Relaxed structures from a DFT study of TiCl4 adsorbed on GaAs(100)-(2×2), ending in As-S pairs

They can include metastable forms and reference structures, such as a clean host or a free molecule. Learned potentials proposed many of the starting structures, and made any amorphous part.

A slab (As36Cl4Ga32H4S4Ti), relaxed in r2SCAN+rVV10 with the first 36 atoms held:
81
Lattice="11.2952 0 0 0 11.2952 0 0 0 34" pbc="T T F"
H 3.928 4 5
H 10.191 4.471 5
H 9.575 9.648 5
H 4.544 10.119 5
As 6.583 0.917 6.046
As 1.889 1.906 6.046
As 0.935 6.565 6.046
As 7.536 7.554 6.046
As 3.643 3.648 6.442
As 10.476 4.823 6.442
As 9.291 9.296 6.442
As 4.828 10.471 6.442
Ga 2.82 0.202 7.57
Ga 5.652 2.622 7.57
Ga 0.201 2.829 7.589
Ga 2.623 5.642 7.589
Ga 8.467 5.849 7.57
Ga 0.004 8.27 7.57
Ga 5.848 8.477 7.589
Ga 8.271 11.29 7.589
As 9.883 1.412 8.9
As 7.059 4.236 8.859
As 4.236 7.059 8.9
As 1.412 9.883 8.859
As 4.236 1.412 9.121
As 9.883 7.059 9.121
As 1.412 4.236 9.159
As 7.059 9.883 9.159
Ga 0 0 10.432
Ga 5.648 0 10.432
Ga 2.824 2.824 10.432
Ga 8.471 2.824 10.432
Ga 0 5.648 10.432
Ga 5.648 5.648 10.432
Ga 2.824 8.471 10.432
Ga 8.471 8.471 10.432
As 1.456 1.359 11.839
As 7.016 1.464 11.847
As 4.298 4.182 11.846
As 9.819 4.293 11.843
As 7.104 7.008 11.84
As 1.366 7.114 11.848
As 9.95 9.825 11.846
As 4.17 9.94 11.843
Ga 8.495 0 13.09
Ga 11.271 2.818 13.082
Ga 2.842 5.652 13.092
Ga 5.629 8.472 13.082
Ga 5.661 2.838 13.426
Ga 8.455 5.642 13.421
Ga 0.017 8.481 13.433
Ga 2.802 11.284 13.421
As 9.891 1.405 14.43
As 1.413 4.224 14.393
As 4.248 7.057 14.428
As 7.065 9.877 14.396
As 4.227 1.41 14.899
As 7.062 4.244 14.935
As 9.87 7.067 14.912
As 1.405 9.896 14.949
Ga 0.16 5.48 16.027
Ga 5.879 11.192 16.035
Ga 11.171 0.236 16.109
Ga 8.574 2.592 16.06
Ga 2.592 2.929 16.062
Ga 5.544 5.879 16.089
Ga 2.992 8.311 16.053
Ga 8.236 8.597 16.082
S 10.416 3.687 17.238
S 3.717 4.745 17.214
S 4.794 9.359 17.24
S 9.297 10.461 17.243
As 2.047 6.412 17.416
As 7.652 0.807 17.567
As 0.787 2.053 17.602
As 6.434 7.698 17.6
Cl 0.179 8.279 18.595
Ti 1.453 7.013 20.029
Cl 0.966 4.893 20.295
Cl 3.597 7.418 20.271
Cl 0.603 7.939 21.838

A slab (As36Cl4Ga32H4S4Ti), relaxed in r2SCAN+rVV10 with the first 36 atoms held:
81
Lattice="11.2952 0 0 0 11.2952 0 0 0 34" pbc="T T F"
H 3.928 4 5
H 10.191 4.471 5
H 9.575 9.648 5
H 4.544 10.119 5
As 6.583 0.917 6.046
As 1.889 1.906 6.046
As 0.935 6.565 6.046
As 7.536 7.554 6.046
As 3.643 3.648 6.442
As 10.476 4.823 6.442
As 9.291 9.296 6.442
As 4.828 10.471 6.442
Ga 2.82 0.202 7.57
Ga 5.652 2.622 7.57
Ga 0.201 2.829 7.589
Ga 2.623 5.642 7.589
Ga 8.467 5.849 7.57
Ga 0.004 8.27 7.57
Ga 5.848 8.477 7.589
Ga 8.271 11.29 7.589
As 9.883 1.412 8.9
As 7.059 4.236 8.859
As 4.236 7.059 8.9
As 1.412 9.883 8.859
As 4.236 1.412 9.121
As 9.883 7.059 9.121
As 1.412 4.236 9.159
As 7.059 9.883 9.159
Ga 0 0 10.432
Ga 5.648 0 10.432
Ga 2.824 2.824 10.432
Ga 8.471 2.824 10.432
Ga 0 5.648 10.432
Ga 5.648 5.648 10.432
Ga 2.824 8.471 10.432
Ga 8.471 8.471 10.432
As 1.454 1.359 11.846
As 7.022 1.461 11.835
As 4.298 4.184 11.841
As 9.822 4.289 11.848
As 7.104 7.006 11.849
As 1.365 7.117 11.84
As 9.95 9.824 11.848
As 4.17 9.939 11.844
Ga 11.274 2.817 13.096
Ga 2.844 5.66 13.083
Ga 5.619 8.466 13.092
Ga 8.487 11.29 13.088
Ga 5.673 2.833 13.4
Ga 8.461 5.635 13.43
Ga 0.022 8.479 13.432
Ga 2.804 11.285 13.423
As 9.865 1.415 14.435
As 1.405 4.253 14.394
As 4.219 7.069 14.441
As 7.044 9.886 14.396
As 4.263 1.407 14.872
As 7.057 4.227 14.933
As 9.891 7.057 14.914
As 1.427 9.871 14.955
Ga 11.121 0.145 16.05
Ga 2.725 3.016 15.992
Ga 8.234 8.579 16.04
Ga 8.557 2.58 16.097
Ga 0.231 5.529 16.082
Ga 5.551 5.882 16.06
Ga 2.947 8.241 16.133
Ga 5.864 11.168 16.079
S 10.398 3.691 17.244
S 3.712 4.781 17.248
S 9.303 10.417 17.24
S 4.815 9.304 17.261
As 0.829 2.092 17.372
As 7.655 0.77 17.6
As 2.038 6.413 17.616
As 6.465 7.662 17.571
Cl 3.187 0.739 18.3
Cl 0.96 9.799 19.335
Ti 1.227 0.69 19.584
Cl 10.42 1.297 20.008
Cl 2.184 1.265 21.459

A slab (As36Cl4Ga32H4S4Ti), relaxed in r2SCAN+rVV10 with the first 36 atoms held:
81
Lattice="11.2952 0 0 0 11.2952 0 0 0 34" pbc="T T F"
H 3.928 4 5
H 10.191 4.471 5
H 9.575 9.648 5
H 4.544 10.119 5
As 6.583 0.917 6.046
As 1.889 1.906 6.046
As 0.935 6.565 6.046
As 7.536 7.554 6.046
As 3.643 3.648 6.442
As 10.476 4.823 6.442
As 9.291 9.296 6.442
As 4.828 10.471 6.442
Ga 2.82 0.202 7.57
Ga 5.652 2.622 7.57
Ga 0.201 2.829 7.589
Ga 2.623 5.642 7.589
Ga 8.467 5.849 7.57
Ga 0.004 8.27 7.57
Ga 5.848 8.477 7.589
Ga 8.271 11.29 7.589
As 9.883 1.412 8.9
As 7.059 4.236 8.859
As 4.236 7.059 8.9
As 1.412 9.883 8.859
As 4.236 1.412 9.121
As 9.883 7.059 9.121
As 1.412 4.236 9.159
As 7.059 9.883 9.159
Ga 0 0 10.432
Ga 5.648 0 10.432
Ga 2.824 2.824 10.432
Ga 8.471 2.824 10.432
Ga 0 5.648 10.432
Ga 5.648 5.648 10.432
Ga 2.824 8.471 10.432
Ga 8.471 8.471 10.432
As 1.449 1.367 11.845
As 7.016 1.467 11.846
As 4.299 4.18 11.844
As 9.817 4.294 11.848
As 7.113 6.997 11.843
As 1.368 7.108 11.845
As 9.945 9.83 11.842
As 4.172 9.939 11.841
Ga 8.493 0.004 13.092
Ga 11.268 2.828 13.096
Ga 2.845 5.647 13.094
Ga 5.631 8.463 13.073
Ga 5.672 2.848 13.425
Ga 8.46 5.632 13.441
Ga 0.005 8.475 13.416
Ga 2.804 11.29 13.413
As 9.879 1.418 14.445
As 1.406 4.238 14.413
As 4.255 7.049 14.421
As 7.067 9.866 14.383
As 4.24 1.419 14.884
As 9.88 7.065 14.919
As 1.405 9.878 14.913
As 7.058 4.241 14.968
Ga 2.614 2.937 16.05
Ga 2.945 8.259 16.035
Ga 5.858 11.169 16.012
Ga 11.182 0.203 16.066
Ga 8.54 2.554 16.1
Ga 0.264 5.582 16.067
Ga 5.538 5.898 16.113
Ga 8.223 8.58 16.079
S 3.681 4.79 17.238
S 4.734 9.39 17.189
S 9.326 10.418 17.23
S 10.533 3.596 17.256
As 7.64 0.734 17.571
As 0.876 1.948 17.574
As 2.063 6.474 17.57
As 6.392 7.745 17.613
Cl 8.692 5.792 18.338
Ti 9.813 4.45 19.796
Cl 9.165 2.394 20.15
Cl 0.666 4.651 20.152
Cl 9.027 5.434 21.591
